Relaxed point defects in La9Ni5O19 (Fmm2)

Each is one defect in a periodic cell, named by the atoms that it adds and removes. Nearby atoms may have rearranged, and its site needn't be the most stable one. Unless it was free, the lattice is the bulk crystal's, which may come from another functional.

One interstitial C atom (CLa36Ni20O76, net moment 2 μB), relaxed in r2SCAN+U with the lattice free:
133
Lattice="10.9329 0.0028 0.0003 -0.0002 -0.0172 -12.3816 -16.3961 14.1032 -18.553" pbc="T T T"
Ni -8.172 14.056 -29.63
Ni -13.656 14.029 -29.497
O -8.19 11.864 -25.906
O -2.694 11.581 -25.522
La -10.694 11.693 -25.434
La -5.68 11.71 -25.41
O -11.074 14.038 -25.403
O -16.264 14.052 -25.416
C -2.713 10.675 -24.591
O -3.824 10.141 -24.232
O -1.61 10.172 -24.165
O -9.646 9.872 -23.919
O -6.736 9.891 -23.889
Ni -8.205 11.226 -23.45
O -9.648 12.59 -23.399
O -6.784 12.613 -23.374
O -4.122 12.694 -23.146
O -12.317 12.776 -23.015
La -8.213 8.446 -21.9
La -10.944 11.203 -21.873
La -5.485 11.185 -21.87
La -2.739 8.484 -21.826
Ni -13.757 12.958 -21.694
O -5.331 8.774 -21.512
O -0.122 8.781 -21.509
O -8.218 10.767 -21.419
O -2.767 10.862 -21.329
O -14.009 13.709 -19.959
O -5.437 6.024 -19.657
O 0.011 6.028 -19.657
O -8.163 8.086 -19.654
O -2.711 8.114 -19.605
O -5.603 11.649 -19.598
O -10.914 11.739 -19.623
O -8.228 14.061 -19.279
La -8.183 11.559 -19.166
La -2.74 5.669 -19.128
La 2.729 5.663 -19.125
La -5.476 8.394 -19.108
La -0.007 8.39 -19.107
La -2.738 11.469 -19.075
La -5.449 14.048 -18.597
La -10.842 14.062 -18.536
O -1.37 4.204 -17.688
O 1.354 4.181 -17.675
O 4.105 4.195 -17.719
O -4.103 4.195 -17.642
O -6.814 9.838 -17.566
O -9.563 9.863 -17.644
O -4.076 9.884 -17.583
Ni -5.474 5.609 -17.502
Ni 0.005 5.608 -17.503
Ni -8.2 8.44 -17.489
Ni -2.731 8.43 -17.451
O -1.372 9.874 -17.549
O -6.832 7.032 -17.292
O -4.116 7.04 -17.29
O -1.354 7.034 -17.284
O 1.36 7.04 -17.307
Ni -10.93 11.263 -17.293
Ni -5.459 11.262 -17.299
O -12.407 12.649 -17.208
O -9.492 12.594 -17.169
O -6.88 12.598 -17.181
O -3.977 12.645 -17.176
La -2.732 5.509 -15.792
La -8.19 11.113 -15.799
La -2.738 11.07 -15.776
La -0.015 2.917 -15.722
La 5.474 2.923 -15.716
La 2.735 5.614 -15.719
La -5.468 8.439 -15.693
La 0.013 8.437 -15.696
O -2.679 3.224 -15.226
O 2.784 3.304 -15.186
O -5.486 5.351 -15.248
O 0.024 5.352 -15.25
O -8.224 8.657 -15.196
O -2.745 8.661 -15.234
O -10.96 10.802 -15.185
O -5.375 10.805 -15.164
O 0.04 2.341 -13.44
O 5.546 2.303 -13.446
O -2.761 5.781 -13.445
O 2.717 5.976 -13.406
O -5.431 7.976 -13.39
O -0.103 7.979 -13.396
La -2.743 2.495 -12.967
La 2.699 2.522 -12.98
La -2.724 7.993 -13.01
La -5.498 5.562 -12.926
La 0.044 5.564 -12.928
La -8.186 8.329 -12.903
O 1.404 4.119 -11.471
O 4.067 4.118 -11.51
O -4.115 4.165 -11.365
O -1.346 4.179 -11.406
Ni -5.472 8.412 -11.31
Ni 0.001 8.418 -11.315
O 3.976 1.319 -11.167
Ni 0.025 2.741 -11.153
Ni -2.734 5.564 -11.191
Ni 2.735 5.572 -11.244
O 1.486 1.314 -11.103
O -1.421 1.43 -11.052
Ni 5.44 2.74 -11.132
O 1.359 7.019 -11.053
O -4.073 7.066 -11.083
O -1.399 7.072 -11.072
O 6.895 1.419 -10.964
O -6.831 7.018 -11.036
La 2.737 2.838 -9.523
La -2.705 2.852 -9.541
La -5.471 5.53 -9.522
La 0 5.535 -9.524
O 2.725 5.3 -9.068
O 0.049 3.209 -9.015
O 5.299 3.212 -9.015
O -2.728 5.348 -9.049
O 2.662 2.241 -7.261
O 8.109 2.279 -7.275
La 0.081 2.51 -6.763
La 5.45 2.515 -6.762
La 2.741 0.048 -6.073
La 8.194 0.063 -6.083
Ni -2.729 2.821 -4.973
O -1.27 1.487 -4.864
Ni 2.738 2.854 -4.884
Ni 0.01 -0.001 -4.822
Ni 5.454 0.01 -4.805
O 4.17 1.51 -4.786
O 6.769 1.463 -4.797
O 1.34 1.455 -4.709

One interstitial Co atom (CoLa36Ni20O76, net moment 5 μB), relaxed in r2SCAN+U with the lattice free:
133
Lattice="10.8845 0 0.0003 -0.0003 0 -12.3933 -16.3263 13.986 18.5894" pbc="T T T"
La 0.012 0.005 -12.384
Ni 2.774 0.005 -11.04
Ni 8.125 0.005 -11.037
Co 5.443 0.005 -9.551
O 5.239 0.005 -7.612
O -2.661 2.324 -7.253
O 2.674 2.364 -7.236
O 0 0.005 -6.921
La 5.444 2.549 -6.803
La 0.022 2.553 -6.783
La 2.753 0.005 -6.316
La 8.229 0.005 -6.273
O -4.071 4.13 -5.252
O 4.107 4.128 -5.264
O -1.338 4.138 -5.247
O 1.375 4.146 -5.226
Ni 2.738 2.754 -4.959
Ni 0.031 0.005 -4.896
O 4.207 1.381 -4.912
O 6.714 1.377 -4.938
Ni -2.704 2.753 -4.946
Ni 5.464 0.005 -4.772
O -1.246 1.391 -4.806
O 1.297 1.39 -4.825
La 5.456 2.887 -3.369
La 0.025 2.914 -3.34
La -2.71 5.566 -3.327
La 2.748 5.566 -3.327
O -5.438 5.312 -2.854
O 0.002 5.349 -2.854
O -2.723 3.198 -2.839
O 2.761 3.201 -2.835
O 0.034 2.28 -1.083
O 5.471 2.277 -1.046
O -2.735 5.927 -1.042
O 2.743 5.929 -1.041
O -5.415 8.055 -1.038
O 0.025 8.051 -1.027
O 2.964 0.005 -0.66
O 7.93 0.005 -0.657
La -2.734 2.548 -0.607
La 2.753 2.545 -0.602
La -5.424 5.638 -0.523
La 0.019 5.656 -0.523
La -8.142 8.34 -0.519
La -2.719 8.341 -0.52
La 5.454 0.005 -0.187
O -4.043 4.088 0.923
O 4.075 4.092 0.909
O -1.347 4.159 0.913
O 1.38 4.155 0.928
O -9.513 9.865 0.945
O -6.78 9.857 0.949
O -1.335 9.867 0.932
O -4.067 9.849 0.971
Ni -2.712 5.571 1.1
Ni 2.743 5.571 1.1
Ni -5.427 8.419 1.113
Ni 0.016 8.429 1.102
Ni 0.014 2.786 1.222
O 1.486 1.445 1.324
O -1.467 1.455 1.306
Ni 5.455 2.768 1.347
O -6.787 6.993 1.286
O -4.068 6.991 1.299
O -1.352 7.008 1.29
O 1.383 7.007 1.302
O 4.143 1.313 1.697
O 6.746 1.307 1.735
La -10.87 11.108 2.827
La -2.657 2.946 2.875
La 2.696 2.948 2.876
La -5.43 5.613 2.893
La 0.014 5.598 2.869
La -8.152 8.429 2.87
La -2.694 8.429 2.87
La -5.417 11.081 2.857
O 0.008 3.24 3.348
O -2.691 5.358 3.34
O 2.739 5.361 3.338
O -5.44 8.646 3.343
O 0.005 8.683 3.343
O 5.437 3.305 3.389
O -8.165 10.797 3.358
O -2.681 10.794 3.361
O -5.408 11.715 5.114
O -5.417 5.944 5.17
O 0.027 5.94 5.159
O -8.178 8.069 5.155
O -2.699 8.066 5.155
O -10.856 11.718 5.15
La -8.176 11.447 5.59
La -2.689 11.45 5.594
La -2.7 5.655 5.678
La 2.724 5.654 5.677
La -5.423 8.339 5.673
La 0.018 8.357 5.674
O -6.789 9.836 7.11
O -4.062 9.84 7.125
O -9.485 9.907 7.119
O -1.367 9.903 7.105
Ni -5.426 5.566 7.298
Ni 0.015 5.576 7.31
Ni -8.154 8.424 7.297
Ni -2.699 8.424 7.297
Ni -5.428 11.209 7.419
O -6.794 6.987 7.486
O -4.06 6.988 7.498
O -1.344 7.002 7.483
O 1.374 7.004 7.495
Ni -10.872 11.227 7.543
O -6.909 12.54 7.502
O -3.956 12.55 7.52
O -12.184 12.682 7.893
O -9.581 12.688 7.931
La -5.429 8.397 9.066
La 0.013 8.382 9.089
La -8.099 11.049 9.071
La -2.746 11.047 9.073
O -8.133 8.637 9.536
O -2.703 8.634 9.534
O -5.434 10.755 9.545
O -10.89 10.69 9.585
O -8.103 11.671 11.337
O -2.768 11.631 11.354
La -10.882 11.446 11.786
La -5.42 11.442 11.806
Ni -8.146 11.242 13.644
Ni -2.703 11.241 13.63
O -12.119 12.614 13.677
O -9.612 12.618 13.652
O -6.688 12.604 13.784
O -4.145 12.605 13.764
